Relaxed crystal structures

YRhGe2 (Cmcm), relaxed in r2SCAN:
{"group": "Cmcm", "cell": {"a": 4.185, "b": 16.866, "c": 4.336}, "sites": [["Y", "4c", 0, 0.1081, 0.25], ["Rh", "4c", 0, 0.3221, 0.25], ["Ge", "4c", 0, 0.4625, 0.25], ["Ge", "4c", 0, 0.7469, 0.25]]}

ThCoGe2 (Immm), relaxed in r2SCAN:
{"group": "Immm", "cell": {"a": 4.284, "b": 8.663, "c": 15.98}, "sites": [["Th", "4g", 0, 0.2429, 0], ["Th", "4i", 0, 0, 0.2109], ["Co", "8l", 0, 0.2469, 0.3528], ["Ge", "4i", 0, 0, 0.4199], ["Ge", "4j", 0.5, 0, 0.0781], ["Ge", "8l", 0, 0.3399, 0.1927]]}

ThCoGe2 (Cmcm), relaxed in r2SCAN:
{"group": "Cmcm", "cell": {"a": 4.194, "b": 16.986, "c": 4.219}, "sites": [["Th", "4c", 0, 0.1128, 0.25], ["Co", "4c", 0, 0.7496, 0.25], ["Ge", "4c", 0, 0.4628, 0.25], ["Ge", "4c", 0, 0.3125, 0.25]]}
